Relaxed crystal structures

CsCu2Cl3 (Cmcm), relaxed in r2SCAN:
{"group": "Cmcm", "cell": {"a": 9.821, "b": 12.31, "c": 5.255}, "sites": [["Cs", "4c", 0, 0.6944, 0.25], ["Cu", "8e", 0.1705, 0, 0], ["Cl", "4c", 0, 0.1021, 0.25], ["Cl", "8g", 0.2807, 0.878, 0.25]]}

CuAs2Cl (P21/m), relaxed in r2SCAN:
{"group": "P2_1/m", "cell": {"a": 6.276, "b": 3.65, "c": 7.915, "beta": 91.85}, "sites": [["Cu", "2e", 0.0991, 0.25, 0.8678], ["Cl", "2e", 0.7529, 0.25, -0.0107], ["As", "2e", 0.093, 0.25, 0.5801], ["As", "2e", 0.4195, 0.25, 0.4099]]}

CuGeTeCl (P3m1), relaxed in r2SCAN:
{"group": "P3m1", "cell": {"a": 3.916, "c": 7.607}, "sites": [["Ge", "1a", 0, 0, 0], ["Te", "1b", "1/3", "2/3", 0.2041], ["Cu", "1b", "1/3", "2/3", 0.542], ["Cl", "1c", "2/3", "1/3", 0.63]]}

Cu2ZnCl4 (I-42m), relaxed in r2SCAN:
{"group": "I-42m", "cell": {"a": 5.365, "c": 10.521}, "sites": [["Zn", "2a", 0, 0, 0], ["Cu", "4d", 0, 0.5, 0.25], ["Cl", "8i", 0.2472, 0.2472, 0.1234]]}

CuAs2Cl (C2/m), relaxed in r2SCAN:
{"group": "C2/m", "cell": {"a": 17.215, "b": 3.65, "c": 6.269, "beta": 112.93}, "sites": [["Cu", "4i", 0.8174, 0, 0.9769], ["Cl", "4i", 0.2487, 0, 0.751], ["As", "4i", 0.961, 0, 0.1309], ["As", "4i", 0.4539, 0, 0.6116]]}

AgCl (Fm-3m), relaxed in r2SCAN:
{"group": "Fm-3m", "cell": {"a": 5.545}, "sites": [["Ag", "4a", 0, 0, 0], ["Cl", "4b", 0.5, 0.5, 0.5]]}

AgCuCl2 (R-3m), relaxed in r2SCAN:
{"group": "R-3m", "cell": {"a": 4.009, "c": 21.465}, "sites": [["Cu", "3a", 0, 0, 0], ["Ag", "3b", 0, 0, 0.5], ["Cl", "6c", 0, 0, 0.0978]]}

CuAsCl (R-3m), relaxed in r2SCAN:
{"group": "R-3m", "cell": {"a": 3.694, "c": 32.733}, "sites": [["Cu", "6c", 0, 0, 0.2427], ["As", "6c", 0, 0, 0.3129], ["Cl", "6c", 0, 0, 0.1177]]}

Cu2ZnCl4 (Pmn21), relaxed in r2SCAN:
{"group": "Pmn2_1", "cell": {"a": 7.563, "b": 6.487, "c": 6.197}, "sites": [["Cu", "4b", 0.248, 0.3312, 0], ["Zn", "2a", 0, 0.8309, -0.0046], ["Cl", "2a", 0, 0.8273, 0.3634], ["Cl", "2a", 0, 0.1612, 0.8699], ["Cl", "4b", 0.2525, 0.3316, 0.3719]]}

Cu2ZnCl4 (I-4), relaxed in r2SCAN:
{"group": "I-4", "cell": {"a": 5.295, "c": 10.708}, "sites": [["Zn", "2a", 0, 0, 0], ["Cu", "2b", 0, 0, 0.5], ["Cu", "2c", 0, 0.5, 0.25], ["Cl", "8g", 0.2494, 0.2443, 0.125]]}
